Relaxed point defects in NSrF2KCa (P3m1)

Each is one defect in a periodic cell, named by the atoms that it adds and removes. Nearby atoms may have rearranged, and its site needn't be the most stable one. Unless it was free, the lattice is the bulk crystal's, which may come from another functional.

One F vacancy (Ca9F17K9N9Sr9, charge +1), loosely relaxed in r2SCAN:
53
Lattice="-10.9711 0 0 -5.4855 -9.5012 0 -5.4855 3.1671 9.0838" pbc="T T T"
N -14.621 -6.331 0.029
N -7.318 -6.334 0.03
N -10.971 -0.003 0.023
N -10.965 -6.313 0.056
N -12.794 -3.178 0.059
N -9.148 -3.183 0.059
Sr -5.49 -1.052 1.328
Sr -12.799 -7.395 1.436
Sr -9.136 -7.4 1.436
Sr -5.485 -7.388 1.422
Sr -7.295 -4.231 1.437
Sr -3.67 -4.23 1.442
Sr -9.147 -1.051 1.436
Sr -1.821 -1.049 1.44
Sr -10.973 -4.218 1.477
F -12.809 -5.285 3.138
F -9.132 -5.282 3.132
F -14.635 -2.106 3.092
F -10.969 -2.098 3.145
F -7.311 -2.107 3.092
F -5.485 1.05 3.099
F -16.454 -5.302 3.175
F -12.775 1.068 3.169
F -9.161 1.071 3.167
K -10.967 -6.359 4.748
K -18.344 -6.302 4.728
K -14.568 -6.302 4.733
K -12.821 -3.157 4.749
K -9.118 -3.159 4.749
K -16.46 -3.123 4.715
K -10.966 -0.063 4.733
K -14.661 -0.021 4.717
K -7.282 -0.021 4.714
F -18.235 -4.211 6.321
F -14.682 -4.204 6.314
F -10.969 -4.228 6.304
F -12.834 -1.022 6.315
F -9.101 -1.029 6.317
F -14.615 2.06 6.323
F -7.321 2.06 6.318
F -16.458 -1.053 6.361
Ca -20.123 -5.269 7.878
Ca -12.785 -5.271 7.875
Ca -16.457 -5.137 7.932
Ca -18.278 -2.109 7.909
Ca -14.627 -2.115 7.902
Ca -10.97 -2.131 7.88
Ca -16.457 1.039 7.92
Ca -12.925 0.983 7.924
Ca -9.016 0.985 7.918
N -18.294 -6.331 9.029
N -14.619 -6.337 9.024
N -10.965 -0.003 9.02

One F vacancy (Ca9F17K9N9Sr9, charge -1), relaxed in r2SCAN:
53
Lattice="-10.9711 0 0 -5.4855 -9.5012 0 -5.4855 3.1671 9.0838" pbc="T T T"
N -10.969 -6.335 0.003
N -7.306 -6.337 0.046
N -12.791 -3.169 0.008
N -9.144 -3.168 0.008
N -5.483 -3.169 0.043
N -10.968 0.007 0.047
N -7.312 0.003 0.042
N -3.656 0 0.041
N -14.632 -6.337 0.051
Sr -12.793 -7.392 1.429
Sr -9.145 -7.392 1.426
Sr -10.969 -4.228 1.392
Sr -7.313 -4.218 1.425
Sr -3.655 -4.216 1.427
Sr -9.137 -1.061 1.427
Sr -5.487 -1.057 1.435
Sr -1.831 -1.06 1.426
Sr -5.487 -7.39 1.459
F -9.194 -5.254 3.078
F -12.744 -5.242 3.082
F -5.485 -5.204 3.073
F -10.976 -2.167 3.078
F -14.633 -2.113 3.148
F -7.307 -2.111 3.149
F -9.081 1.024 3.065
F -1.894 1.02 3.07
F -5.485 1.054 3.146
K -18.344 -6.3 4.711
K -14.566 -6.296 4.709
K -10.97 -6.316 4.714
K -12.778 -3.174 4.714
K -9.162 -3.179 4.708
K -10.97 -0.069 4.71
K -16.455 -3.197 4.783
K -14.605 0.011 4.778
K -7.342 0.017 4.781
F -10.967 -4.228 6.332
F -18.366 -4.142 6.344
F -14.541 -4.141 6.344
F -12.829 -1.162 6.347
F -9.114 -1.177 6.348
F -16.459 -1.058 6.321
F -14.732 2.13 6.346
F -7.204 2.144 6.351
Ca -20.108 -5.279 7.907
Ca -16.455 -5.274 7.9
Ca -12.798 -5.281 7.906
Ca -18.307 -2.125 7.88
Ca -14.604 -2.127 7.878
Ca -10.966 -2.112 7.906
Ca -12.807 1.046 7.903
Ca -9.132 1.048 7.91
Ca -16.455 1.075 7.88

One N vacancy (Ca9F18K9N8Sr9, charge +3), loosely relaxed in r2SCAN:
53
Lattice="-10.9711 0 0 -5.4855 -9.5012 0 -5.4855 3.1671 9.0838" pbc="T T T"
N -14.661 -6.408 0.021
N -7.285 -6.415 0.024
N -10.968 -6.331 0.02
N -5.483 -3.164 0.029
N -12.752 -3.105 0.022
N -9.197 -3.103 0.024
N -7.394 0.007 0.025
N -3.577 0.009 0.026
Sr -7.317 -4.222 1.414
Sr -3.655 -4.22 1.421
Sr -5.487 -1.051 1.419
Sr -12.797 -7.388 1.479
Sr -9.148 -7.39 1.484
Sr -5.487 -7.211 1.55
Sr -10.977 -4.224 1.485
Sr -9 -1.14 1.545
Sr -1.979 -1.147 1.548
F -12.713 1.005 3.049
F -16.461 -5.291 3.095
F -12.833 -5.265 3.113
F -9.113 -5.254 3.11
F -14.615 -2.099 3.097
F -7.336 -2.104 3.091
F -10.972 -2.016 3.066
F -9.229 1.01 3.06
F -5.493 1.018 3.113
K -18.299 -6.373 4.742
K -14.619 -6.371 4.746
K -10.967 -6.337 4.707
K -16.459 -3.167 4.714
K -12.766 -3.164 4.743
K -9.179 -3.161 4.745
K -14.602 0.031 4.745
K -7.343 0.023 4.745
K -10.973 0.003 4.808
F -18.274 -4.218 6.346
F -14.64 -4.219 6.346
F -16.457 -1.074 6.341
F -10.97 -4.339 6.42
F -12.826 -1.08 6.367
F -9.12 -1.076 6.372
F -10.97 2.144 6.373
F -14.714 2.162 6.419
F -7.213 2.16 6.415
Ca -19.871 -5.141 7.743
Ca -13.043 -5.145 7.74
Ca -16.462 0.767 7.741
Ca -16.455 -5.272 7.905
Ca -18.278 -2.12 7.902
Ca -14.632 -2.117 7.901
Ca -10.977 -2.116 7.87
Ca -12.812 1.056 7.866
Ca -9.133 1.059 7.863

One N vacancy (Ca9F18K9N8Sr9, charge +1), loosely relaxed in r2SCAN:
53
Lattice="-10.9711 0 0 -5.4855 -9.5012 0 -5.4855 3.1671 9.0838" pbc="T T T"
N -14.637 -6.363 0.024
N -7.306 -6.365 0.024
N -10.972 -6.337 0.017
N -5.484 -3.166 0.028
N -12.779 -3.147 0.025
N -9.165 -3.147 0.026
N -7.343 0.007 0.027
N -3.628 0.007 0.029
Sr -7.313 -4.223 1.422
Sr -3.659 -4.225 1.425
Sr -5.488 -1.057 1.424
Sr -12.798 -7.387 1.464
Sr -9.149 -7.386 1.464
Sr -5.485 -7.317 1.459
Sr -10.974 -4.233 1.463
Sr -9.08 -1.092 1.458
Sr -1.895 -1.096 1.459
F -16.459 -5.281 3.113
F -12.803 -5.278 3.133
F -9.142 -5.274 3.131
F -14.627 -2.11 3.118
F -10.973 -2.112 3.119
F -7.32 -2.113 3.116
F -12.794 1.053 3.112
F -9.151 1.053 3.118
F -5.488 1.053 3.131
K -18.28 -6.346 4.732
K -14.635 -6.346 4.736
K -12.795 -3.159 4.736
K -9.151 -3.158 4.737
K -14.616 0.002 4.736
K -10.974 -0.002 4.747
K -7.328 -0.002 4.735
K -10.969 -6.337 4.79
K -16.458 -3.167 4.756
F -18.31 -4.24 6.349
F -14.607 -4.239 6.35
F -10.97 -4.183 6.33
F -12.807 -1.065 6.342
F -9.138 -1.063 6.343
F -16.455 -1.028 6.349
F -14.586 2.093 6.331
F -10.972 2.117 6.342
F -7.349 2.087 6.329
Ca -19.989 -5.207 7.842
Ca -12.927 -5.208 7.84
Ca -16.46 0.908 7.843
Ca -16.456 -5.276 7.903
Ca -18.283 -2.115 7.906
Ca -14.631 -2.114 7.906
Ca -10.973 -2.111 7.873
Ca -12.801 1.055 7.874
Ca -9.143 1.056 7.872

One N vacancy (Ca9F18K9N8Sr9, charge +2, atomic moments summing to 0.2 μB), relaxed in r2SCAN:
53
Lattice="-10.9711 0 0 -5.4855 -9.5012 0 -5.4855 3.1671 9.0838" pbc="T T T"
N -14.649 -6.387 0.025
N -7.295 -6.385 0.025
N -10.972 -6.334 0.016
N -5.486 -3.168 0.032
N -12.764 -3.125 0.025
N -9.177 -3.126 0.024
N -7.369 0.007 0.025
N -3.603 0.008 0.026
Sr -7.316 -4.222 1.423
Sr -3.659 -4.223 1.423
Sr -5.488 -1.056 1.422
Sr -12.792 -7.386 1.466
Sr -9.153 -7.385 1.466
Sr -5.488 -7.271 1.498
Sr -10.972 -4.234 1.467
Sr -9.044 -1.115 1.498
Sr -1.932 -1.114 1.498
F -16.462 -5.299 3.109
F -12.82 -5.269 3.12
F -9.125 -5.264 3.121
F -14.612 -2.098 3.11
F -10.973 -2.058 3.093
F -7.337 -2.103 3.108
F -12.755 1.031 3.088
F -9.197 1.027 3.092
F -5.491 1.032 3.121
K -18.294 -6.365 4.742
K -14.621 -6.363 4.742
K -10.969 -6.338 4.727
K -16.459 -3.168 4.735
K -12.774 -3.163 4.742
K -9.172 -3.16 4.744
K -14.607 0.021 4.743
K -7.337 0.019 4.742
K -10.975 -0.001 4.786
F -18.299 -4.236 6.338
F -14.617 -4.233 6.34
F -16.455 -1.042 6.337
F -10.972 -4.287 6.378
F -12.82 -1.074 6.357
F -9.125 -1.069 6.358
F -14.672 2.135 6.379
F -10.967 2.134 6.357
F -7.258 2.139 6.378
Ca -19.93 -5.173 7.792
Ca -12.984 -5.172 7.792
Ca -16.458 0.839 7.792
Ca -16.457 -5.273 7.901
Ca -18.281 -2.117 7.902
Ca -14.633 -2.116 7.901
Ca -10.972 -2.114 7.876
Ca -12.803 1.056 7.876
Ca -9.142 1.054 7.877

One Sr vacancy (Ca9F18K9N9Sr8, charge -2), loosely relaxed in r2SCAN:
53
Lattice="-10.9711 0 0 -5.4855 -9.5012 0 -5.4855 3.1671 9.0838" pbc="T T T"
N -5.481 -3.173 0.037
N -7.311 -0.002 0.037
N -3.65 -0.002 0.044
N -10.97 -6.34 0.065
N -12.808 -3.167 0.056
N -9.13 -3.166 0.062
Sr -12.892 -7.381 1.421
Sr -9.048 -7.377 1.418
Sr -7.271 -4.307 1.424
Sr -3.69 -4.302 1.431
Sr -10.972 -4.217 1.437
Sr -5.483 -1.064 1.432
Sr -9.198 -0.979 1.42
Sr -1.766 -0.988 1.424
F -14.617 -2.112 3.149
F -7.327 -2.112 3.141
F -5.488 1.066 3.139
F -12.78 -5.267 3.178
F -9.159 -5.271 3.174
F -16.457 -5.061 3.219
F -10.97 -2.127 3.181
F -12.995 0.944 3.218
F -8.95 0.939 3.224
K -18.23 -6.369 4.663
K -14.686 -6.368 4.66
K -16.46 -3.09 4.75
K -10.975 0.066 4.667
K -10.972 -6.363 4.796
K -12.823 -3.155 4.802
K -9.118 -3.157 4.795
K -14.697 -0.032 4.754
K -7.247 -0.039 4.761
F -14.722 -4.251 6.252
F -18.2 -4.247 6.252
F -10.969 -4.226 6.35
F -12.832 -0.968 6.255
F -9.123 -0.978 6.256
F -14.567 2.053 6.255
F -10.969 2.114 6.314
F -7.385 2.053 6.257
F -16.451 -1.059 6.364
Ca -16.448 -5.262 7.916
Ca -18.247 -2.093 7.888
Ca -14.66 -2.093 7.893
Ca -16.454 1.008 7.896
Ca -12.81 1.042 7.911
Ca -9.126 1.048 7.912
Ca -20.194 -5.226 8.005
Ca -12.713 -5.226 7.999
Ca -10.967 -2.215 7.997
N -5.486 3.014 8.949
N -12.926 -3.089 8.957
N -9.008 -3.084 8.96

One Sr vacancy (Ca9F18K9N9Sr8, charge -1, atomic moments summing to 0.7 μB), loosely relaxed in r2SCAN:
53
Lattice="-10.9711 0 0 -5.4855 -9.5012 0 -5.4855 3.1671 9.0838" pbc="T T T"
N -10.968 -6.343 0.05
N -5.481 -3.166 0.027
N -7.324 0.013 0.046
N -3.643 0.01 0.047
N -12.819 -3.19 0.051
N -9.12 -3.193 0.055
Sr -10.973 -4.217 1.449
Sr -5.486 -1.05 1.436
Sr -9.211 -0.984 1.427
Sr -1.758 -0.987 1.429
Sr -12.866 -7.408 1.454
Sr -9.077 -7.413 1.456
Sr -7.265 -4.256 1.453
Sr -3.697 -4.259 1.452
F -14.622 -2.115 3.132
F -7.322 -2.117 3.129
F -5.486 1.071 3.137
F -12.786 -5.286 3.156
F -9.157 -5.286 3.153
F -16.454 -5.056 3.203
F -10.969 -2.126 3.165
F -13.007 0.948 3.213
F -8.935 0.948 3.213
K -10.971 0.074 4.649
K -18.226 -6.357 4.67
K -14.688 -6.36 4.668
K -10.971 -6.359 4.805
K -12.818 -3.169 4.771
K -9.122 -3.17 4.77
K -16.457 -3.107 4.768
K -14.686 -0.044 4.773
K -7.254 -0.047 4.773
F -18.229 -4.227 6.295
F -14.683 -4.238 6.294
F -10.97 -4.207 6.349
F -12.795 -1.01 6.285
F -9.143 -1.013 6.283
F -14.56 2.057 6.27
F -10.969 2.111 6.328
F -7.386 2.055 6.269
F -16.454 -1.081 6.388
Ca -16.454 -5.275 7.905
Ca -18.252 -2.079 7.887
Ca -14.661 -2.079 7.886
Ca -10.967 -2.081 7.885
Ca -16.456 1.007 7.89
Ca -12.818 1.067 7.907
Ca -9.121 1.069 7.905
Ca -20.208 -5.278 7.976
Ca -12.71 -5.285 7.967
N -5.487 3.008 8.95
N -12.882 -3.089 8.96
N -9.057 -3.086 8.961

One Ca vacancy (Ca8F18K9N9Sr9, charge -2), loosely relaxed in r2SCAN:
53
Lattice="-10.9711 0 0 -5.4855 -9.5012 0 -5.4855 3.1671 9.0838" pbc="T T T"
N -14.623 -6.343 0.027
N -10.968 -6.336 0.006
N -7.315 -6.341 0.008
N -9.136 -3.17 0.006
N -10.966 0.007 0.029
N -7.316 -0.002 0.031
N -9.138 -9.298 0.118
N -12.621 -3.276 0.116
N -5.664 -3.267 0.112
Sr -3.661 -4.14 1.293
Sr -5.405 -1.104 1.294
Sr -1.9 -1.109 1.292
Sr -12.789 -7.39 1.421
Sr -5.488 -7.381 1.422
Sr -9.145 -1.066 1.416
Sr -9.143 -7.36 1.46
Sr -10.938 -4.245 1.455
Sr -7.333 -4.25 1.459
F -9.142 -5.277 3.133
F -14.626 -2.112 3.107
F -16.422 -5.32 3.183
F -12.831 -5.322 3.172
F -10.946 -2.058 3.178
F -7.33 -2.061 3.174
F -5.543 1.048 3.183
F -12.744 1.055 3.177
F -9.147 1.057 3.174
K -18.341 -6.301 4.685
K -10.917 -6.301 4.684
K -16.466 -3.17 4.702
K -12.789 -3.174 4.699
K -9.141 -3.229 4.685
K -14.627 0.011 4.701
K -14.622 -6.415 4.889
K -10.904 0.041 4.89
K -7.389 0.038 4.887
F -12.548 -7.254 6.262
F -16.7 -7.246 6.256
F -18.294 -4.227 6.285
F -14.627 -4.194 6.282
F -10.965 -4.227 6.287
F -9.147 -1.34 6.265
F -16.438 -1.066 6.284
F -12.827 -1.073 6.285
F -14.63 2.119 6.285
Ca -20.11 -5.283 7.908
Ca -16.421 -5.307 7.901
Ca -12.831 -5.304 7.894
Ca -18.284 -2.076 7.895
Ca -14.623 -2.117 7.898
Ca -10.967 -2.076 7.905
Ca -16.488 1.032 7.903
Ca -12.766 1.034 7.892

One Ca vacancy (Ca8F18K9N9Sr9, charge -1, atomic moments summing to 0.7 μB), relaxed in r2SCAN:
53
Lattice="-10.9711 0 0 -5.4855 -9.5012 0 -5.4855 3.1671 9.0838" pbc="T T T"
N -14.624 -6.363 0.043
N -10.991 -6.307 0.014
N -7.295 -6.314 0.015
N -9.149 -3.152 0.008
N -10.965 -0.009 0.027
N -7.313 -0.009 0.026
N -9.136 -9.288 0.134
N -12.668 -3.273 0.098
N -5.616 -3.279 0.111
Sr -5.401 -1.082 1.313
Sr -1.901 -1.062 1.326
Sr -12.784 -7.415 1.437
Sr -5.498 -7.409 1.435
Sr -9.14 -7.338 1.449
Sr -10.944 -4.234 1.437
Sr -7.337 -4.234 1.439
Sr -3.668 -4.24 1.387
Sr -9.136 -1.057 1.439
F -12.839 -5.296 3.146
F -9.15 -5.238 3.086
F -14.625 -2.132 3.095
F -10.969 -2.082 3.147
F -7.31 -2.081 3.15
F -16.417 -5.293 3.155
F -12.755 1.046 3.163
F -5.53 1.037 3.161
F -9.146 1.054 3.172
K -18.341 -6.291 4.672
K -10.919 -6.295 4.673
K -16.461 -3.164 4.721
K -12.793 -3.168 4.722
K -9.141 -3.218 4.672
K -14.629 -0.002 4.697
K -14.625 -6.425 4.901
K -10.906 0.029 4.887
K -7.377 0.03 4.879
F -16.719 -7.252 6.27
F -12.534 -7.256 6.278
F -18.303 -4.22 6.303
F -14.628 -4.203 6.311
F -10.953 -4.218 6.303
F -9.138 -1.352 6.28
F -16.432 -1.058 6.303
F -12.83 -1.064 6.304
F -14.628 2.109 6.302
Ca -20.11 -5.288 7.9
Ca -16.422 -5.306 7.899
Ca -12.828 -5.302 7.898
Ca -18.317 -2.142 7.869
Ca -14.624 -2.108 7.89
Ca -10.941 -2.126 7.879
Ca -16.458 1.093 7.859
Ca -12.78 1.079 7.87

One interstitial F atom (Ca9F19K9N9Sr9, charge -1), loosely relaxed in r2SCAN:
55
Lattice="-10.9711 0 0 -5.4855 -9.5012 0 -5.4855 3.1671 9.0838" pbc="T T T"
N -16.444 -9.496 0.008
N -12.81 -9.491 0.015
N -14.626 -6.343 0.007
Sr -9.143 -7.383 1.303
Sr -10.972 -4.232 1.289
Sr -7.308 -4.226 1.299
Sr -12.794 -7.377 1.379
Sr -5.491 -7.381 1.371
Sr -3.657 -4.226 1.365
Sr -9.142 -1.061 1.378
Sr -5.483 -1.061 1.359
Sr -1.827 -1.054 1.36
F -14.629 -8.441 2.903
F -9.145 -5.27 2.936
F -10.994 -2.151 3.043
F -7.296 -2.147 3.048
F -5.444 1.058 3.046
F -1.868 1.056 3.046
F -12.772 -5.235 3.05
F -5.506 -5.242 3.052
F -14.626 -2.112 3.085
K -10.888 -6.287 4.565
K -7.4 -6.286 4.559
K -9.144 -3.256 4.566
K -14.622 -6.288 4.668
K -16.477 -3.175 4.689
K -12.78 -3.175 4.69
K -14.629 0.024 4.688
K -11.01 -0.028 4.672
K -7.282 -0.017 4.673
F -9.149 1.061 5.708
F -18.328 -4.247 6.249
F -14.626 -4.172 6.229
F -10.932 -4.246 6.246
F -16.415 -1.079 6.231
F -12.849 -1.083 6.231
F -16.875 -7.154 6.305
F -12.384 -7.159 6.314
F -9.14 -1.528 6.319
F -14.626 2.157 6.252
Ca -20.111 -5.277 7.85
Ca -16.504 -5.312 7.803
Ca -12.749 -5.3 7.804
Ca -18.323 -2.142 7.811
Ca -14.63 -2.107 7.78
Ca -10.93 -2.148 7.807
Ca -16.449 1.102 7.808
Ca -12.798 1.11 7.807
Ca -9.142 1.062 7.876
N -14.625 -6.316 9.035
N -16.455 -3.179 8.996
N -12.8 -3.17 9.002
N -14.622 0.008 9.008
N -10.975 -0.009 9.027
N -7.308 -0.003 9.031

One interstitial N atom (Ca9F18K9N10Sr9, charge +1, atomic moments summing to 1.2 μB), loosely relaxed in r2SCAN:
55
Lattice="-10.9711 0 0 -5.4855 -9.5012 0 -5.4855 3.1671 9.0838" pbc="T T T"
N -9.112 -9.457 0.039
N -14.602 -6.353 0.043
N -10.955 -6.307 0.046
N -7.302 -6.33 0.038
N -5.434 -3.154 0.049
N -12.731 -3.12 0.047
N -9.093 -3.159 0.102
N -7.257 0.018 0.089
N -10.536 -0.188 0.363
Sr -5.462 -7.328 1.427
Sr -7.238 -4.248 1.448
Sr -3.619 -4.204 1.439
Sr -1.83 -1.041 1.427
Sr -12.769 -7.367 1.52
Sr -9.144 -7.353 1.484
Sr -10.937 -4.211 1.516
Sr -5.39 -1.043 1.456
Sr -8.841 -1.177 1.658
F -16.465 -5.309 3.098
F -14.561 -2.035 3.101
F -12.715 1.052 3.096
F -10.93 -8.39 3.184
F -9.134 -5.283 3.182
F -12.787 -5.242 3.166
F -10.901 -2.081 3.152
F -7.181 -2.148 3.222
F -9.1 1.04 3.158
K -14.679 -6.322 4.703
K -12.787 -3.074 4.711
K -14.563 0.064 4.749
K -18.281 -6.361 4.752
K -9.094 -3.171 4.789
K -16.414 -3.15 4.773
K -10.918 0.009 4.789
K -7.254 0.023 4.794
K -11.004 -6.28 4.904
F -14.658 -4.162 6.286
F -11 -4.028 6.281
F -7.494 2.112 6.275
F -18.259 -4.283 6.388
F -9.072 -1.061 6.369
F -16.351 -0.993 6.381
F -12.792 -0.998 6.365
F -14.594 2.129 6.425
F -10.99 2.129 6.365
Ca -13.11 -5.069 7.742
Ca -16.473 -5.257 7.936
Ca -19.916 -5.246 7.914
Ca -18.25 -2.089 7.939
Ca -10.94 -2.116 7.874
Ca -14.615 -2.047 7.94
Ca -16.342 0.914 7.917
Ca -12.733 1.056 7.927
Ca -9.087 1.087 7.874
N -11.289 -6.165 8.505

One interstitial N atom (Ca9F18K9N10Sr9, charge +3), loosely relaxed in r2SCAN:
55
Lattice="-10.9711 0 0 -5.4855 -9.5012 0 -5.4855 3.1671 9.0838" pbc="T T T"
N -10.971 -6.321 0.034
N -5.486 -3.183 0.034
N -12.762 -3.111 0.01
N -9.184 -3.111 0.003
N -7.361 0.01 0.029
N -3.605 0.01 0.028
N -14.658 -6.404 0.061
N -7.281 -6.403 0.068
N -5.479 -8.989 0.269
Sr -7.334 -4.173 1.425
Sr -3.639 -4.173 1.434
Sr -5.49 -1.052 1.432
Sr -12.786 -7.402 1.508
Sr -9.161 -7.401 1.506
Sr -10.977 -4.227 1.484
Sr -9.046 -1.089 1.507
Sr -1.929 -1.088 1.517
Sr -5.482 -7.055 1.714
F -12.808 -5.268 3.113
F -9.136 -5.258 3.109
F -14.589 -2.108 3.071
F -7.367 -2.118 3.066
F -10.967 -2.031 3.061
F -5.488 1.013 3.13
F -12.737 1.054 3.099
F -9.215 1.053 3.099
F -16.445 -5.122 3.17
K -12.756 -3.169 4.736
K -9.187 -3.172 4.743
K -16.456 -3.139 4.735
K -14.58 -0.014 4.727
K -7.368 -0.031 4.712
K -10.97 -6.366 4.784
K -18.287 -6.31 4.758
K -14.607 -6.322 4.771
K -10.975 -0.008 4.813
F -16.461 -1.168 6.312
F -7.347 2.037 6.332
F -14.569 2.091 6.328
F -10.974 -4.289 6.424
F -18.302 -4.186 6.388
F -14.6 -4.185 6.383
F -12.827 -1.126 6.391
F -9.119 -1.122 6.391
F -10.968 2.154 6.37
Ca -16.469 0.643 7.674
Ca -19.901 -5.181 7.789
Ca -13.006 -5.167 7.798
Ca -12.797 1.082 7.846
Ca -16.454 -5.287 7.914
Ca -18.288 -2.172 7.891
Ca -14.625 -2.166 7.892
Ca -10.968 -2.121 7.879
Ca -9.146 1.075 7.851
N -5.495 2.731 8.646

One interstitial N atom (Ca9F18K9N10Sr9, charge -1), loosely relaxed in r2SCAN:
55
Lattice="-10.9711 0 0 -5.4855 -9.5012 0 -5.4855 3.1671 9.0838" pbc="T T T"
N -9.183 -9.441 0.008
N -14.599 -6.336 0.043
N -7.356 -6.267 0.008
N -5.424 -3.164 0.04
N -12.752 -3.124 0.038
N -10.981 -6.291 0.058
N -9.043 -3.199 0.096
N -7.204 -0.004 0.091
N -10.46 -0.257 0.453
Sr -5.498 -7.461 1.343
Sr -9.152 -7.346 1.433
Sr -7.236 -4.266 1.442
Sr -3.608 -4.208 1.417
Sr -5.381 -1.045 1.442
Sr -1.736 -0.958 1.354
Sr -12.795 -7.398 1.487
Sr -10.937 -4.163 1.481
Sr -8.868 -1.17 1.677
F -16.474 -5.307 3.109
F -14.587 -2.019 3.115
F -12.765 1.076 3.128
F -10.919 -8.362 3.202
F -9.157 -5.301 3.201
F -12.794 -5.24 3.174
F -10.866 -2.186 3.242
F -7.142 -2.168 3.248
F -8.992 1.064 3.241
K -14.699 -6.312 4.692
K -12.819 -3.06 4.691
K -10.893 -0.005 4.724
K -18.293 -6.343 4.753
K -16.38 -3.178 4.76
K -9.041 -3.191 4.81
K -7.207 -0.014 4.811
K -14.589 0.069 4.759
K -11.038 -6.257 4.928
F -11.015 -3.946 6.216
F -7.543 2.076 6.217
F -14.634 -4.184 6.257
F -16.343 -1.073 6.346
F -9.075 -1.058 6.332
F -12.779 -0.964 6.313
F -11.014 2.1 6.307
F -18.185 -4.258 6.351
F -14.601 2.137 6.403
Ca -13.04 -5.102 7.757
Ca -16.493 -5.262 7.93
Ca -18.25 -2.088 7.936
Ca -10.946 -2.14 7.89
Ca -14.63 -2.024 7.934
Ca -9.082 1.106 7.889
Ca -20.081 -5.369 8.026
Ca -16.32 1.132 8.027
Ca -12.724 1.054 7.95
N -11.361 -6.074 8.637

One interstitial N atom (Ca9F18K9N10Sr9, charge -3), loosely relaxed in r2SCAN:
55
Lattice="-10.9711 0 0 -5.4855 -9.5012 0 -5.4855 3.1671 9.0838" pbc="T T T"
N -7.31 -6.437 0.011
N -10.97 -0.088 0.022
N -3.651 -0.094 0.018
Sr -9.155 -7.466 1.423
Sr -5.478 -7.466 1.431
Sr -7.315 -4.305 1.422
Sr -9.12 -1.161 1.385
Sr -5.506 -1.156 1.383
Sr -1.827 -1.168 1.422
Sr -12.795 -7.408 1.515
Sr -14.564 -4.337 1.566
Sr -11.032 -4.336 1.576
N -12.801 -5.423 3.037
F -7.322 -8.207 3.052
F -16.593 -5.386 3.146
F -10.49 -2.316 3.066
F -4.127 -2.311 3.057
F -9.187 0.859 3.097
F -5.442 0.858 3.102
F -9.006 -5.381 3.153
F -7.31 -2.216 3.154
F -12.793 -1.28 3.745
K -14.624 -6.453 4.7
K -10.981 -6.454 4.703
K -14.65 -0.153 4.742
K -10.942 -0.148 4.749
K -7.312 -0.059 4.699
K -18.286 -6.452 4.844
K -16.497 -3.334 4.814
K -9.091 -3.334 4.82
K -12.798 -3.424 4.853
F -16.514 -1.159 6.309
F -9.077 -1.157 6.308
F -14.641 1.943 6.324
F -10.966 1.949 6.325
F -18.279 -4.366 6.373
F -14.712 -4.389 6.393
F -10.882 -4.388 6.392
F -7.323 1.958 6.371
F -12.792 -1.145 6.513
Ca -20.105 -5.351 7.911
Ca -12.798 -5.39 7.903
Ca -16.464 -5.346 7.918
Ca -18.29 -2.184 7.946
Ca -14.631 -2.189 7.914
Ca -10.961 -2.186 7.918
Ca -16.453 0.933 7.913
Ca -12.799 0.922 7.852
Ca -9.137 0.927 7.912
N -12.8 3.042 9.034
N -20.137 -3.272 9.056
N -16.435 -3.259 9.052
N -18.28 -0.08 9.064
N -14.606 -0.097 9.068
N -10.994 -0.095 9.068

One interstitial N atom (Ca9F18K9N10Sr9, charge +2, atomic moments summing to 0.6 μB), loosely relaxed in r2SCAN:
55
Lattice="-10.9711 0 0 -5.4855 -9.5012 0 -5.4855 3.1671 9.0838" pbc="T T T"
N -12.848 -9.484 0.025
N -9.088 -9.479 0.03
N -10.977 -6.34 0.026
N -12.777 -3.154 0.022
N -9.16 -3.156 0.011
N -5.486 -3.181 0.038
N -14.632 -6.356 0.061
N -7.309 -6.348 0.064
N -5.484 -9.003 0.287
Sr -7.337 -4.169 1.443
Sr -3.641 -4.166 1.444
Sr -5.488 -1.058 1.419
Sr -12.802 -7.399 1.509
Sr -9.145 -7.386 1.507
Sr -10.967 -4.26 1.477
Sr -9.096 -1.087 1.456
Sr -1.885 -1.088 1.468
Sr -5.485 -7.061 1.663
F -12.785 -5.271 3.138
F -9.161 -5.266 3.147
F -14.571 -2.1 3.08
F -7.38 -2.109 3.071
F -10.97 -2.044 3.074
F -5.486 1.014 3.132
F -12.757 1.069 3.114
F -9.192 1.074 3.121
F -16.447 -5.146 3.19
K -12.751 -3.165 4.736
K -9.193 -3.163 4.74
K -16.455 -3.147 4.742
K -14.578 -0.022 4.717
K -7.369 -0.044 4.7
K -10.977 -6.402 4.828
K -18.289 -6.312 4.759
K -14.61 -6.316 4.768
K -10.972 0.016 4.792
F -16.463 -1.146 6.284
F -14.532 2.044 6.309
F -7.404 1.991 6.301
F -10.971 -4.272 6.409
F -18.332 -4.191 6.372
F -14.571 -4.191 6.375
F -12.799 -1.11 6.365
F -9.147 -1.104 6.367
F -10.966 2.158 6.362
Ca -16.461 0.632 7.72
Ca -19.961 -5.154 7.827
Ca -12.939 -5.142 7.841
Ca -16.45 -5.284 7.911
Ca -18.298 -2.17 7.899
Ca -14.614 -2.168 7.907
Ca -10.969 -2.09 7.881
Ca -12.805 1.078 7.856
Ca -9.133 1.077 7.863
N -5.493 2.712 8.615
